Relaxed structures from a DFT study of Cl at the coincidence interface of Cu(111) with N-terminated TiN(111)

They can include metastable forms and reference structures, such as a clean host or a free molecule. Learned potentials proposed many of the starting structures, and made any amorphous part.

A slab (ClCu84N36Ti27), relaxed in r2SCAN with the first 30 atoms held:
148
Lattice="7.5849 4.3791 0 -7.5849 4.3791 0 0 0 34.14" pbc="T T F"
Ti -0.851 1.46 12.562
Ti -3.37 2.925 12.562
Ti 1.687 2.925 12.562
Ti -5.908 4.39 12.562
Ti -0.851 4.39 12.562
Ti 4.206 4.39 12.562
Ti -3.38 5.839 12.562
Ti 1.677 5.839 12.562
Ti -0.842 7.304 12.562
N -5.062 2.925 13.506
N -0.005 2.925 13.506
N 5.052 2.925 13.506
N -0.005 0.006 13.638
N -2.534 1.465 13.649
N 2.523 1.465 13.649
N -2.534 4.385 13.638
N 2.523 4.385 13.638
N -0.005 5.844 13.649
Cu -1.256 0.756 15.253
Cu -2.558 2.927 15.253
Cu 2.499 2.927 15.253
Cu -6.316 5.093 15.253
Cu -3.784 5.134 15.253
Cu -1.259 5.093 15.253
Cu 1.273 5.135 15.253
Cu 3.798 5.093 15.253
Cu -0.029 7.306 15.253
Cu -5.062 2.925 15.401
Cu -0.005 2.925 15.401
Cu 5.052 2.925 15.401
N -0.005 0.006 6.5
N -2.534 1.466 6.5
N 2.523 1.466 6.5
N -5.062 2.925 6.5
N -0.005 2.925 6.5
N 5.051 2.925 6.5
N -2.534 4.385 6.5
N 2.523 4.385 6.5
N -0.005 5.845 6.5
Ti 0.837 1.466 7.309
Ti -1.691 2.925 7.307
Ti 3.366 2.925 7.307
Ti -4.219 4.385 7.308
Ti 0.838 4.385 7.309
Ti 5.894 4.385 7.308
Ti -1.691 5.845 7.309
Ti 3.366 5.845 7.308
Ti 0.837 7.305 7.307
N -0.848 1.465 8.845
N -3.376 2.925 8.845
N 1.681 2.925 8.845
N -5.905 4.386 8.845
N -0.848 4.386 8.845
N 4.208 4.386 8.845
N -3.377 5.844 8.845
N 1.68 5.844 8.845
N -0.847 7.304 8.845
Ti -0.005 0.005 9.991
Ti -2.533 1.465 9.991
Ti 2.524 1.465 9.991
Ti -5.061 2.924 9.992
Ti -0.005 2.924 9.992
Ti 5.052 2.924 9.993
Ti -2.533 4.384 9.991
Ti 2.524 4.384 9.991
Ti -0.005 5.844 9.992
N 0.838 1.465 11.236
N -1.69 2.924 11.236
N 3.366 2.924 11.236
N -4.219 4.384 11.236
N 0.837 4.384 11.236
N 5.894 4.384 11.236
N -1.69 5.844 11.236
N 3.366 5.844 11.236
N 0.838 7.304 11.236
Cu -0.005 0.006 17.306
Cu -2.534 4.386 17.306
Cu 2.523 4.386 17.308
Cu -1.283 2.196 17.353
Cu 1.265 2.185 17.354
Cu 3.775 2.196 17.352
Cu -5.056 4.396 17.352
Cu 0.002 4.396 17.354
Cu 5.058 4.397 17.352
Cu -1.265 6.563 17.352
Cu 1.246 6.576 17.352
Cu 3.794 6.564 17.352
Cu -2.534 1.468 19.421
Cu -0.007 1.463 19.406
Cu 2.524 1.468 19.422
Cu -6.329 3.661 19.407
Cu -3.793 3.66 19.403
Cu -1.274 3.66 19.406
Cu 1.264 3.659 19.407
Cu 3.785 3.66 19.407
Cu 6.321 3.659 19.404
Cu -2.534 5.842 19.408
Cu -0.005 5.848 19.422
Cu 2.522 5.843 19.407
Cu -1.269 0.739 21.478
Cu 1.26 0.741 21.477
Cu -5.059 2.933 21.469
Cu -2.534 2.93 21.478
Cu -0.003 2.93 21.468
Cu 2.526 2.931 21.477
Cu 5.056 2.929 21.469
Cu -3.792 5.118 21.478
Cu -1.267 5.118 21.477
Cu 1.262 5.12 21.478
Cu 3.788 5.119 21.477
Cu -0.003 7.314 21.478
Cu -0.004 0.02 23.541
Cu -3.803 2.199 23.54
Cu -1.268 2.202 23.537
Cu 1.26 2.206 23.542
Cu 3.791 2.202 23.538
Cu -5.06 4.399 23.54
Cu -2.525 4.387 23.541
Cu 0 4.389 23.542
Cu 2.521 4.389 23.544
Cu 5.047 4.387 23.54
Cu -1.261 6.577 23.54
Cu 1.262 6.583 23.538
Cu -2.534 1.472 25.58
Cu 0 1.491 25.614
Cu 2.526 1.491 25.614
Cu -6.323 3.669 25.583
Cu -3.794 3.664 25.579
Cu -1.251 3.657 25.614
Cu 1.263 3.664 25.63
Cu 3.777 3.657 25.614
Cu 6.319 3.664 25.579
Cu 0.012 5.845 25.614
Cu 2.514 5.845 25.614
Cu -2.526 5.851 25.582
Cu -5.054 2.947 27.625
Cu -2.544 2.933 27.623
Cu 5.068 2.933 27.625
Cu -6.323 5.091 27.618
Cu -3.787 5.113 27.626
Cu -1.296 5.141 27.617
Cu 3.819 5.141 27.615
Cu 6.31 5.113 27.623
Cu -0.008 7.326 27.626
Cu -0.039 2.913 27.694
Cu 2.564 2.912 27.697
Cu 1.261 5.168 27.698
Cl 1.262 3.663 29.528

A slab (ClCu84N36Ti27), relaxed in r2SCAN with the first 30 atoms held:
148
Lattice="7.5849 4.3791 0 -7.5849 4.3791 0 0 0 34.14" pbc="T T F"
Ti -0.851 1.46 12.562
Ti -3.37 2.925 12.562
Ti 1.687 2.925 12.562
Ti -5.908 4.39 12.562
Ti -0.851 4.39 12.562
Ti 4.206 4.39 12.562
Ti -3.38 5.839 12.562
Ti 1.677 5.839 12.562
Ti -0.842 7.304 12.562
N -5.062 2.925 13.506
N -0.005 2.925 13.506
N 5.052 2.925 13.506
N -0.005 0.006 13.638
N -2.534 1.465 13.649
N 2.523 1.465 13.649
N -2.534 4.385 13.638
N 2.523 4.385 13.638
N -0.005 5.844 13.649
Cu -1.256 0.756 15.253
Cu -2.558 2.927 15.253
Cu 2.499 2.927 15.253
Cu -6.316 5.093 15.253
Cu -3.784 5.134 15.253
Cu -1.259 5.093 15.253
Cu 1.273 5.135 15.253
Cu 3.798 5.093 15.253
Cu -0.029 7.306 15.253
Cu -5.062 2.925 15.401
Cu -0.005 2.925 15.401
Cu 5.052 2.925 15.401
Cl -0.007 0.006 4.732
N -0.005 0.006 6.423
N 2.507 1.47 6.508
N 0.007 2.914 6.508
N 5.055 2.941 6.508
N -2.534 4.385 6.501
N 2.523 4.385 6.5
N 5.055 5.829 6.508
N 0.007 5.856 6.508
N 2.507 7.299 6.508
Ti -1.691 2.925 7.317
Ti 3.363 2.929 7.323
Ti -4.219 4.385 7.318
Ti 0.842 4.385 7.323
Ti -1.691 5.845 7.318
Ti 3.363 5.84 7.323
Ti 0.867 1.517 7.375
Ti 5.834 4.385 7.374
Ti 0.868 7.252 7.375
N -0.845 1.458 8.829
N -3.375 2.926 8.832
N 1.681 2.924 8.821
N -5.913 4.385 8.829
N -0.849 4.386 8.832
N 4.21 4.385 8.821
N -3.377 5.843 8.832
N 1.679 5.845 8.821
N -0.843 7.311 8.828
Ti -0.005 0.005 9.995
Ti -2.531 1.47 10.006
Ti 2.527 1.46 10.006
Ti -5.058 2.928 10.007
Ti -0.01 2.925 10.007
Ti 5.054 2.919 10.007
Ti -2.533 4.384 9.99
Ti 2.524 4.384 9.999
Ti -0.01 5.843 10.006
N 0.839 1.466 11.237
N -1.69 2.925 11.237
N 3.367 2.924 11.236
N -4.218 4.384 11.238
N 0.838 4.384 11.236
N 5.893 4.384 11.237
N -1.691 5.844 11.238
N 3.366 5.844 11.236
N 0.839 7.302 11.236
Cu -0.005 0.006 17.307
Cu -2.533 4.385 17.307
Cu 2.524 4.385 17.307
Cu -1.282 2.196 17.353
Cu 1.265 2.184 17.353
Cu 3.775 2.196 17.353
Cu -5.054 4.396 17.353
Cu 0.002 4.396 17.353
Cu 5.059 4.396 17.353
Cu -1.263 6.564 17.354
Cu 1.247 6.575 17.353
Cu 3.793 6.564 17.353
Cu -2.534 1.466 19.422
Cu -0.007 1.461 19.407
Cu 2.523 1.466 19.422
Cu -6.329 3.658 19.407
Cu -3.793 3.657 19.407
Cu -1.272 3.658 19.407
Cu 1.264 3.657 19.407
Cu 3.784 3.658 19.407
Cu 6.32 3.657 19.407
Cu -2.535 5.84 19.407
Cu -0.005 5.845 19.422
Cu 2.522 5.84 19.408
Cu -1.267 0.736 21.479
Cu 1.259 0.736 21.479
Cu -5.06 2.927 21.47
Cu -2.532 2.927 21.478
Cu -0.003 2.926 21.47
Cu 2.525 2.927 21.479
Cu 5.053 2.926 21.47
Cu -3.795 5.115 21.479
Cu -1.269 5.115 21.479
Cu 1.261 5.115 21.479
Cu 3.788 5.115 21.479
Cu -0.003 7.306 21.479
Cu -0.004 0.006 23.543
Cu -3.797 2.197 23.541
Cu -1.267 2.197 23.541
Cu 1.26 2.197 23.541
Cu 3.79 2.197 23.541
Cu -5.06 4.385 23.541
Cu -2.532 4.386 23.543
Cu -0.004 4.385 23.541
Cu 2.524 4.386 23.543
Cu 5.053 4.385 23.541
Cu -1.269 6.576 23.541
Cu 1.261 6.576 23.541
Cu -2.529 1.468 25.6
Cu -0.001 1.468 25.601
Cu 2.527 1.468 25.6
Cu -6.322 3.658 25.601
Cu -3.794 3.658 25.601
Cu -1.265 3.658 25.601
Cu 1.263 3.658 25.601
Cu 3.791 3.658 25.601
Cu 6.319 3.658 25.601
Cu -2.53 5.847 25.601
Cu -0.001 5.847 25.6
Cu 2.527 5.847 25.601
Cu -1.267 0.737 27.642
Cu 1.261 0.737 27.642
Cu -5.059 2.927 27.642
Cu -2.531 2.927 27.642
Cu -0.003 2.927 27.642
Cu 2.526 2.927 27.642
Cu 5.054 2.927 27.642
Cu -3.795 5.116 27.642
Cu -1.267 5.116 27.642
Cu 1.261 5.116 27.642
Cu 3.79 5.116 27.642
Cu -0.003 7.306 27.642

A slab (ClCu83N36Ti27), relaxed in r2SCAN with the first 30 atoms held:
147
Lattice="7.5849 4.3791 0 -7.5849 4.3791 0 0 0 34.14" pbc="T T F"
Ti -0.851 1.46 12.562
Ti -3.37 2.925 12.562
Ti 1.687 2.925 12.562
Ti -5.908 4.39 12.562
Ti -0.851 4.39 12.562
Ti 4.206 4.39 12.562
Ti -3.38 5.839 12.562
Ti 1.677 5.839 12.562
Ti -0.842 7.304 12.562
N -5.062 2.925 13.506
N -0.005 2.925 13.506
N 5.052 2.925 13.506
N -0.005 0.006 13.638
N -2.534 1.465 13.649
N 2.523 1.465 13.649
N -2.534 4.385 13.638
N 2.523 4.385 13.638
N -0.005 5.844 13.649
Cu -1.256 0.756 15.253
Cu -2.558 2.927 15.253
Cu 2.499 2.927 15.253
Cu -6.316 5.093 15.253
Cu -3.784 5.134 15.253
Cu -1.259 5.093 15.253
Cu 1.273 5.135 15.253
Cu 3.798 5.093 15.253
Cu -0.029 7.306 15.253
Cu -5.062 2.925 15.401
Cu -0.005 2.925 15.401
Cu 5.052 2.925 15.401
N -0.005 0.006 6.501
N -2.534 1.466 6.501
N 2.523 1.466 6.501
N -5.062 2.925 6.501
N -0.005 2.925 6.501
N 5.051 2.925 6.501
N -2.534 4.385 6.501
N 2.523 4.385 6.501
N -0.005 5.845 6.501
Ti 0.837 1.466 7.309
Ti -1.691 2.925 7.309
Ti 3.366 2.925 7.309
Ti -4.219 4.385 7.309
Ti 0.837 4.385 7.309
Ti 5.894 4.385 7.309
Ti -1.691 5.845 7.309
Ti 3.366 5.845 7.309
Ti 0.837 7.305 7.309
N -0.848 1.465 8.846
N -3.375 2.925 8.846
N 1.681 2.925 8.846
N -5.905 4.385 8.846
N -0.848 4.385 8.846
N 4.208 4.386 8.846
N -3.377 5.844 8.846
N 1.68 5.844 8.846
N -0.847 7.304 8.846
Ti -0.005 0.005 9.992
Ti -2.533 1.465 9.992
Ti 2.523 1.465 9.992
Ti -5.062 2.925 9.993
Ti -0.005 2.925 9.993
Ti 5.052 2.925 9.993
Ti -2.533 4.385 9.991
Ti 2.523 4.384 9.991
Ti -0.005 5.844 9.992
N 0.838 1.465 11.237
N -1.69 2.925 11.236
N 3.366 2.925 11.236
N -4.219 4.384 11.236
N 0.837 4.385 11.236
N 5.894 4.385 11.236
N -1.69 5.844 11.236
N 3.366 5.844 11.236
N 0.838 7.304 11.236
Cu -0.006 0.004 17.308
Cu -2.534 4.384 17.306
Cu 2.522 4.383 17.308
Cu -1.284 2.196 17.354
Cu 1.264 2.184 17.357
Cu 3.773 2.196 17.354
Cu -5.056 4.395 17.353
Cu 0 4.395 17.353
Cu 5.057 4.394 17.354
Cu -1.265 6.562 17.352
Cu 1.246 6.575 17.352
Cu 3.791 6.563 17.352
Cu -2.538 1.465 19.42
Cu -0.01 1.46 19.407
Cu 2.522 1.464 19.426
Cu -6.331 3.657 19.41
Cu -3.795 3.657 19.405
Cu -1.274 3.658 19.41
Cu 1.262 3.657 19.411
Cu 3.782 3.657 19.412
Cu 6.318 3.654 19.405
Cu -2.537 5.839 19.407
Cu -0.006 5.844 19.421
Cu 2.52 5.839 19.407
Cu 1.256 0.737 21.48
Cu -5.061 2.926 21.468
Cu -2.535 2.925 21.477
Cu -0.005 2.924 21.472
Cu 2.521 2.926 21.482
Cu 5.051 2.924 21.473
Cu -3.794 5.112 21.484
Cu -1.27 5.116 21.477
Cu 1.259 5.12 21.485
Cu 3.783 5.116 21.482
Cu 6.312 5.113 21.474
Cu -0.008 7.306 21.477
Cu -0.009 0.01 23.54
Cu -3.801 2.199 23.542
Cu -1.267 2.192 23.538
Cu 3.783 2.194 23.542
Cu -5.065 4.39 23.537
Cu -0.003 4.381 23.537
Cu 2.518 4.383 23.544
Cu 5.045 4.382 23.538
Cu -1.269 6.572 23.543
Cu 1.259 2.197 23.55
Cu -2.522 4.379 23.552
Cu 1.259 6.59 23.55
Cu -2.533 1.465 25.58
Cu 0.008 1.475 25.618
Cu 2.518 1.485 25.629
Cu -1.244 3.639 25.627
Cu 1.273 3.643 25.63
Cu 3.76 3.64 25.621
Cu -6.328 3.688 25.627
Cu -3.807 3.66 25.584
Cu 6.314 3.658 25.581
Cu -2.551 5.849 25.589
Cu -0.007 5.837 25.583
Cu 2.517 5.83 25.589
Cu -2.552 2.918 27.631
Cu -3.775 5.084 27.604
Cu -1.285 5.126 27.629
Cu 3.784 5.13 27.594
Cu 6.276 5.093 27.603
Cu 1.243 5.152 27.604
Cu -2.524 7.297 27.595
Cu -0.022 7.294 27.631
Cu 2.524 7.288 27.63
Cu -0.042 2.961 27.691
Cu -6.315 5.068 27.692
Cl 1.228 2.181 29.388

A slab (ClCu84N36Ti27), relaxed in r2SCAN with the first 30 atoms held:
148
Lattice="7.5849 4.3791 0 -7.5849 4.3791 0 0 0 34.14" pbc="T T F"
Ti -0.851 1.46 12.562
Ti -3.37 2.925 12.562
Ti 1.687 2.925 12.562
Ti -5.908 4.39 12.562
Ti -0.851 4.39 12.562
Ti 4.206 4.39 12.562
Ti -3.38 5.839 12.562
Ti 1.677 5.839 12.562
Ti -0.842 7.304 12.562
N -5.062 2.925 13.506
N -0.005 2.925 13.506
N 5.052 2.925 13.506
N -0.005 0.006 13.638
N -2.534 1.465 13.649
N 2.523 1.465 13.649
N -2.534 4.385 13.638
N 2.523 4.385 13.638
N -0.005 5.844 13.649
Cu -1.256 0.756 15.253
Cu -2.558 2.927 15.253
Cu 2.499 2.927 15.253
Cu -6.316 5.093 15.253
Cu -3.784 5.134 15.253
Cu -1.259 5.093 15.253
Cu 1.273 5.135 15.253
Cu 3.798 5.093 15.253
Cu -0.029 7.306 15.253
Cu -5.062 2.925 15.401
Cu -0.005 2.925 15.401
Cu 5.052 2.925 15.401
Cl -4.22 4.385 3.381
Ti -4.219 4.385 5.582
N 2.512 1.484 6.372
N -2.513 4.385 6.372
N 2.512 7.287 6.372
N -0.013 2.912 6.536
N 5.056 2.934 6.518
N 2.538 4.385 6.537
N 7.57 4.385 6.519
N 5.056 5.836 6.519
N -0.013 5.858 6.537
Ti 0.884 1.443 7.29
Ti 3.361 2.873 7.29
Ti -1.734 2.955 7.29
Ti 0.837 4.385 7.328
Ti -1.734 5.816 7.29
Ti 3.361 5.897 7.29
Ti 0.885 7.328 7.29
Ti 5.894 4.385 7.355
N 1.69 2.909 8.828
N -0.866 4.385 8.828
N 1.689 5.86 8.828
N -0.851 1.459 8.87
N -3.352 2.883 8.9
N -5.953 4.385 8.9
N 4.215 4.385 8.87
N -3.352 5.886 8.9
N -0.851 7.31 8.87
Ti -5.05 2.944 9.935
Ti -2.557 4.383 9.933
Ti -5.05 5.822 9.933
Ti -0.005 0.005 10.002
Ti -2.532 1.464 10.002
Ti -0.009 2.916 9.995
Ti 5.052 2.925 10.002
Ti 2.534 4.383 9.994
Ti -0.01 5.852 9.994
N 0.841 1.47 11.238
N -1.687 2.929 11.237
N 3.36 2.925 11.238
N -4.219 4.384 11.223
N 0.838 4.384 11.227
N -1.687 5.839 11.238
N 3.36 5.843 11.238
N 0.84 7.298 11.237
N 5.895 4.385 11.26
Cu 0.001 0.019 17.308
Cu -2.527 4.398 17.308
Cu 2.529 4.398 17.308
Cu -3.786 2.198 17.354
Cu -1.276 2.209 17.355
Cu 1.271 2.198 17.354
Cu 3.781 2.209 17.355
Cu -5.049 4.409 17.352
Cu 0.008 4.409 17.352
Cu 5.064 4.409 17.352
Cu -1.258 6.577 17.354
Cu 1.253 6.588 17.355
Cu -2.524 1.492 19.423
Cu 0.003 1.488 19.409
Cu 2.533 1.492 19.422
Cu -6.319 3.685 19.408
Cu -3.783 3.684 19.407
Cu -1.263 3.685 19.408
Cu 1.274 3.684 19.408
Cu 3.794 3.685 19.407
Cu 6.33 3.684 19.407
Cu -2.525 5.867 19.409
Cu 0.004 5.871 19.423
Cu 2.532 5.867 19.409
Cu -1.255 0.774 21.48
Cu 1.271 0.774 21.48
Cu -5.048 2.965 21.471
Cu -2.52 2.965 21.479
Cu 0.008 2.965 21.471
Cu 2.537 2.965 21.479
Cu 5.065 2.965 21.471
Cu -3.784 5.153 21.48
Cu -1.257 5.153 21.48
Cu 1.273 5.154 21.48
Cu 3.8 5.153 21.48
Cu 0.008 7.344 21.479
Cu 0.008 0.055 23.544
Cu -3.784 2.245 23.542
Cu -1.255 2.245 23.542
Cu 1.272 2.245 23.542
Cu 3.802 2.245 23.542
Cu -5.048 4.434 23.543
Cu -2.52 4.434 23.544
Cu 0.009 4.434 23.542
Cu 2.536 4.434 23.544
Cu 5.065 4.434 23.542
Cu -1.256 6.624 23.542
Cu 1.274 6.624 23.542
Cu -2.517 1.524 25.601
Cu 0.011 1.523 25.602
Cu 2.54 1.524 25.601
Cu -6.309 3.713 25.602
Cu -3.781 3.713 25.602
Cu -1.253 3.713 25.602
Cu 1.275 3.713 25.602
Cu 3.804 3.713 25.602
Cu 6.332 3.713 25.602
Cu -2.517 5.903 25.602
Cu 0.012 5.903 25.601
Cu 2.54 5.903 25.602
Cu -1.255 0.797 27.643
Cu 1.274 0.797 27.643
Cu -5.047 2.987 27.643
Cu -2.519 2.987 27.643
Cu 0.01 2.987 27.643
Cu 2.538 2.987 27.643
Cu 5.066 2.987 27.643
Cu -3.783 5.177 27.643
Cu -1.254 5.177 27.643
Cu 1.274 5.177 27.643
Cu 3.802 5.176 27.643
Cu 0.01 7.366 27.643
